Computed properties of Cs2TeO2F4 (I4/mmm)

Cs2TeO2F4 was built from Rb2TeO2F4 (I4/m; itself a constructed crystal) by replacing Rb by Cs.

Method
We optimised the atoms and lattice with plane-wave r2SCAN in VASP, keeping the symmetry. For comparison we relaxed it with the hybrid HSE06 (VASP) and PBEsol (GPAW).

Computing times, on virtual CPUs of a shared Intel Xeon server
Method | k-points | One run
r2SCAN (VASP) | 6×6×6 | not given
PBEsol (GPAW) | 6×6×6 | 2.8 min on 4 CPUs
mBJ (VASP) | 6×6×6 | not given
HSE06 (VASP) | 2×2×2 | not given
DD-r2SCANH (VASP) | 3×3×3 | not given
One run is the wall time to compute the 9-atom cell from scratch, at fixed geometry with those k-points, plus any analysis of its bands, orbitals and charges, which differs between methods. One run of DD-r2SCANH (VASP) leaves out the run for its permittivity. Semilocal runs correct the energies, forces and stresses of HSE06 (VASP) for a coarse k-mesh, and a single run's time leaves them out.

Spin-orbit coupling is left out of the properties listed below, though the crystal holds Te. The HSE06 k-mesh is coarse, which can put its gap about 0.1 eV off. A review of the runs doubts the bulk modulus and shear modulus from SevenNet-l3i5 and HSE06 (VASP), as the cell's symmetry or starting geometry may have kept it from a lower structure.

Structure
The crystal is tetragonal (I4/mmm). Its primitive cell in extended XYZ format, in Å:
9
Lattice="-3.1331 4.9444 -3.1331 3.1331 4.9444 3.1331 3.1331 -4.9444 -3.1331" pbc="T T T"
O 0 1.806 0
O 0 8.083 0
F 1.38 0 -1.38
F 1.753 4.944 -1.753
F 1.753 4.944 1.753
F -1.753 4.944 -1.753
Cs 0 2.472 -3.133
Cs 3.133 2.472 0
Te 0 0 0

Properties
Property | r2SCAN | HSE06 | PBEsol
Band gap (eV) | 3.96 | 5.31 | 3.29
Formation energy (eV/atom) | −2.291 | −2.151 | −2.148
Volume per atom (Å³) | 21.57 | 22.41 | 20.63
Bulk modulus (GPa) | 17 | 15 | 19
Harmonic-mean electron mass (m_e) | 0.923 | n/a | 0.913
Shear modulus (GPa) | 6 | 5 | 6

In r2SCAN the gap is direct; the valence edge is mainly O p; the conduction edge is mainly O p and Te s. mBJ in the program VASP disagrees on the harmonic-mean electron mass, giving 2.463 m_e. HLE16 in the program VASP disagrees on the harmonic-mean electron mass, giving 2.408 m_e.

Stability
At 0 K, PBEsol finds no imaginary vibration at the zone centre, though the machine-learned potential SevenNet-l3i5 finds a vibration that is very soft or unstable.